Relaxed structures from a DFT study of B on Si's site next to interstitial K in SiO2 (P3221)

They can include metastable forms, forms that only their symmetry keeps from distorting, and reference structures, such as a clean host or a free molecule. Many lattices were held, and may come from another functional. Learned potentials proposed many of the starting structures, and made any amorphous part.

A supercell with the defect (1 B, 1 K, 48 O and 23 Si atoms), relaxed in r2SCAN:
73
Lattice="0 -8.5203 -5.416 0 8.5203 -5.416 9.8384 0 -5.416" pbc="T T T"
O 8.241 0.663 -13.708
O 8.765 3.225 -13.39
O 6.445 -1.146 -13.188
Si 9.651 -4.391 -12.737
Si 9.708 4.285 -12.629
Si 7.397 -0.024 -12.514
O 8.854 5.575 -12.129
O 8.851 -3.3 -11.84
O 6.484 1.061 -11.773
O 8.416 -0.729 -11.465
O 5.487 3.48 -11.427
O 3.543 -0.652 -11.346
Si 8.66 6.653 -10.921
Si 8.86 -2.117 -10.776
Si 3.841 -2.117 -10.736
Si 6.188 2.225 -10.681
O 7.583 -6.095 -10.179
O 2.716 2.386 -10.2
O 5.313 -2.049 -10.111
O 7.508 2.787 -9.997
O 0.226 1.739 -9.783
O 7.619 6.13 -9.812
O 2.706 -2.476 -9.649
O 5.129 1.607 -9.614
O 9.643 1.782 -9.623
O 7.86 -2.418 -9.535
Si 8.657 -6.5 -9.049
Si 1.227 -2.225 -9.039
Si 3.694 1.957 -8.986
B 8.342 2.212 -8.992
Si 6.231 6.386 -9.028
Si 6.359 -2.352 -8.93
O 0.644 -3.614 -8.477
O 5.631 5.001 -8.479
O 7.669 0.979 -8.426
O 5.995 -3.779 -8.265
K 9.678 -0.258 -8.282
O 1.004 4.77 -8.273
O 3.093 0.676 -8.211
O 3.676 -5.099 -7.929
O 8.596 3.102 -7.894
O 3.821 3.165 -7.922
O 1.286 -1.158 -7.822
O 6.256 -1.162 -7.842
Si 4.79 4.29 -7.303
Si 4.834 -4.229 -7.221
Si 7 0.142 -7.243
Si 2.135 0.012 -7.094
O 4.14 -2.864 -6.722
O 1.462 -7.691 -6.527
O 3.825 5.329 -6.525
O 5.983 1.033 -6.387
O 1.128 1.081 -6.424
O 0.887 -5.114 -6.337
O 8.146 -0.484 -6.206
O 5.838 3.674 -6.246
O 0.61 3.622 -5.956
O 3.047 -0.62 -5.907
Si 1.308 -6.417 -5.503
Si 3.851 -1.939 -5.449
Si 6.122 2.323 -5.424
Si 0.935 2.203 -5.251
O 0.265 6.881 -4.803
O 0.5 -1.928 -4.676
O 5.186 -1.486 -4.668
O 2.37 2.349 -4.513
O 2.954 -2.851 -4.44
O 5.023 2.122 -4.287
Si 1.627 -2.499 -3.632
Si 3.62 2.175 -3.533
O 3.533 0.78 -2.727
O 2 -1.33 -2.549
Si 2.661 -0.093 -1.718

A supercell with the defect (1 B, 1 K, 48 O and 23 Si atoms), relaxed in HSE06:
73
Lattice="0 -8.5203 -5.416 0 8.5203 -5.416 9.8384 0 -5.416" pbc="T T T"
O 8.272 0.679 -13.687
O 8.801 3.238 -13.405
O 6.456 -1.116 -13.209
Si 9.668 -4.406 -12.736
Si 9.727 4.293 -12.627
Si 7.422 -0.026 -12.514
O 8.856 5.559 -12.115
O 8.891 -3.345 -11.791
O 6.53 1.052 -11.746
O 8.43 -0.77 -11.493
O 3.589 -0.688 -11.363
O 5.448 3.431 -11.438
Si 8.644 6.649 -10.931
Si 8.865 -2.133 -10.763
Si 3.833 -2.148 -10.729
Si 6.173 2.208 -10.673
O 2.699 2.399 -10.169
O 7.541 -6.101 -10.135
O 5.289 -2.106 -10.079
O 7.449 2.817 -9.953
O 0.198 1.751 -9.825
O 7.577 6.144 -9.844
O 2.671 -2.465 -9.665
O 9.575 1.784 -9.691
O 5.106 1.567 -9.633
O 7.847 -2.42 -9.543
Si 8.657 -6.491 -9.048
Si 1.203 -2.214 -9.041
Si 3.693 1.948 -8.982
B 8.321 2.215 -9.002
Si 6.212 6.41 -9.032
Si 6.36 -2.364 -8.918
O 0.627 -3.598 -8.471
O 5.614 5.037 -8.463
O 7.673 0.977 -8.44
K 9.734 -0.175 -8.263
O 6.037 -3.781 -8.222
O 3.085 0.678 -8.207
O 1.023 4.806 -8.248
O 3.691 -5.055 -7.975
O 6.253 -1.156 -7.858
O 8.624 3.084 -7.899
O 3.855 3.151 -7.926
O 1.276 -1.147 -7.831
Si 7.01 0.136 -7.263
Si 4.801 4.284 -7.3
Si 4.847 -4.23 -7.218
Si 2.129 0.011 -7.098
O 4.171 -2.864 -6.708
O 1.506 -7.716 -6.491
O 3.818 5.281 -6.497
O 0.93 -5.145 -6.383
O 6.008 1.025 -6.392
O 1.136 1.085 -6.425
O 5.872 3.665 -6.273
O 8.157 -0.495 -6.241
O 0.635 3.622 -5.965
O 3.035 -0.632 -5.921
Si 1.319 -6.423 -5.504
Si 3.841 -1.94 -5.451
Si 6.113 2.317 -5.437
Si 0.914 2.2 -5.258
O 0.23 6.887 -4.79
O 0.484 -1.903 -4.641
O 5.148 -1.464 -4.646
O 2.928 -2.852 -4.464
O 4.957 2.128 -4.361
O 2.304 2.317 -4.447
Si 1.63 -2.475 -3.627
Si 3.604 2.192 -3.534
O 3.571 0.825 -2.681
O 2.041 -1.297 -2.574
Si 2.706 -0.09 -1.71

A supercell with the defect (1 B, 1 K, 48 O and 23 Si atoms), relaxed in PBEsol:
73
Lattice="0 -8.5203 -5.416 0 8.5203 -5.416 9.8384 0 -5.416" pbc="T T T"
O 8.219 0.635 -13.739
O 8.74 3.202 -13.364
O 6.422 -1.17 -13.166
Si 9.633 -4.389 -12.737
Si 9.699 4.279 -12.63
Si 7.375 -0.023 -12.519
O 8.844 5.585 -12.148
O 8.823 -3.275 -11.864
O 6.448 1.081 -11.805
O 8.403 -0.696 -11.444
O 5.487 3.516 -11.39
O 3.533 -0.624 -11.319
Si 8.665 6.658 -10.924
Si 8.853 -2.103 -10.777
Si 3.841 -2.107 -10.735
Si 6.197 2.236 -10.679
O 7.628 -6.078 -10.216
O 2.743 2.397 -10.222
O 5.33 -2.038 -10.13
O 7.55 2.78 -10.026
O 7.636 6.12 -9.801
O 0.258 1.723 -9.749
O 2.722 -2.49 -9.628
O 5.155 1.605 -9.59
O 9.685 1.793 -9.58
O 7.872 -2.424 -9.517
Si 8.664 -6.511 -9.05
Si 1.227 -2.233 -9.038
Si 3.7 1.952 -8.985
B 8.359 2.204 -8.992
Si 6.232 6.374 -9.031
Si 6.357 -2.354 -8.926
O 0.638 -3.635 -8.494
O 7.677 0.967 -8.455
O 5.628 4.973 -8.501
O 5.988 -3.794 -8.273
K 9.678 -0.262 -8.286
O 0.992 4.734 -8.302
O 3.086 0.655 -8.23
O 3.662 -5.131 -7.899
O 8.565 3.095 -7.879
O 3.8 3.153 -7.899
O 1.265 -1.173 -7.802
O 6.24 -1.165 -7.829
Si 7.001 0.149 -7.251
Si 4.778 4.293 -7.302
Si 4.823 -4.23 -7.213
Si 2.124 0.013 -7.094
O 4.113 -2.851 -6.747
O 1.444 -7.673 -6.547
O 3.805 5.352 -6.545
O 1.106 1.093 -6.437
O 5.973 1.053 -6.403
O 0.872 -5.087 -6.31
O 8.153 -0.466 -6.204
O 5.828 3.704 -6.219
O 3.041 -0.6 -5.889
O 0.616 3.647 -5.939
Si 1.313 -6.407 -5.498
Si 3.848 -1.934 -5.451
Si 6.14 2.336 -5.422
Si 0.954 2.216 -5.247
O 0.283 6.891 -4.817
O 0.506 -1.914 -4.687
O 5.201 -1.479 -4.685
O 2.422 2.361 -4.56
O 2.965 -2.859 -4.43
O 5.081 2.109 -4.238
Si 1.62 -2.509 -3.631
Si 3.642 2.157 -3.535
O 3.526 0.736 -2.764
O 1.973 -1.357 -2.514
Si 2.646 -0.097 -1.715

A supercell with the defect (1 B, 1 K, 48 O and 23 Si atoms), relaxed in RPBE:
73
Lattice="0 -8.5203 -5.416 0 8.5203 -5.416 9.8384 0 -5.416" pbc="T T T"
O 8.196 0.6 -13.767
O 8.72 3.164 -13.323
O 6.382 -1.184 -13.15
Si 9.62 -4.373 -12.736
Si 9.687 4.269 -12.626
Si 7.338 -0.018 -12.526
O 8.822 5.575 -12.143
O 8.783 -3.233 -11.913
O 6.403 1.116 -11.854
O 8.362 -0.661 -11.416
O 5.507 3.577 -11.372
O 3.522 -0.603 -11.314
Si 8.665 6.651 -10.908
Si 8.837 -2.088 -10.791
Si 3.846 -2.092 -10.736
Si 6.205 2.261 -10.698
O 7.67 -6.065 -10.236
O 5.351 -1.999 -10.16
O 2.754 2.424 -10.222
O 7.591 2.769 -10.072
O 7.659 6.099 -9.761
O 0.285 1.701 -9.714
O 2.748 -2.489 -9.606
O 5.172 1.629 -9.591
O 9.741 1.812 -9.557
O 7.878 -2.444 -9.515
Si 8.672 -6.529 -9.042
Si 1.24 -2.236 -9.032
Si 3.707 1.952 -8.984
B 8.377 2.214 -9.001
Si 6.231 6.349 -9.021
Si 6.353 -2.349 -8.937
O 0.663 -3.652 -8.493
O 7.674 0.971 -8.456
O 5.629 4.938 -8.493
O 5.957 -3.796 -8.301
K 9.664 -0.282 -8.293
O 3.104 0.626 -8.258
O 0.957 4.708 -8.339
O 3.653 -5.177 -7.862
O 3.787 3.128 -7.858
O 8.545 3.114 -7.884
O 1.255 -1.175 -7.79
O 6.23 -1.163 -7.827
Si 4.769 4.283 -7.279
Si 4.806 -4.225 -7.216
Si 6.994 0.154 -7.243
Si 2.133 0.017 -7.1
O 4.066 -2.846 -6.774
O 1.442 -7.646 -6.561
O 1.115 1.114 -6.457
O 3.789 5.357 -6.543
O 5.96 1.066 -6.399
O 0.834 -5.059 -6.264
O 8.139 -0.465 -6.177
O 5.817 3.72 -6.171
O 3.052 -0.579 -5.879
O 0.645 3.675 -5.935
Si 1.313 -6.393 -5.485
Si 3.844 -1.935 -5.459
Si 6.159 2.339 -5.399
Si 0.992 2.235 -5.252
O 0.302 6.888 -4.826
O 0.51 -1.915 -4.724
O 5.22 -1.507 -4.704
O 2.489 2.388 -4.61
O 2.965 -2.869 -4.429
O 5.143 2.084 -4.176
Si 1.606 -2.525 -3.644
Si 3.666 2.136 -3.536
O 3.503 0.687 -2.816
O 1.951 -1.391 -2.492
Si 2.63 -0.104 -1.724
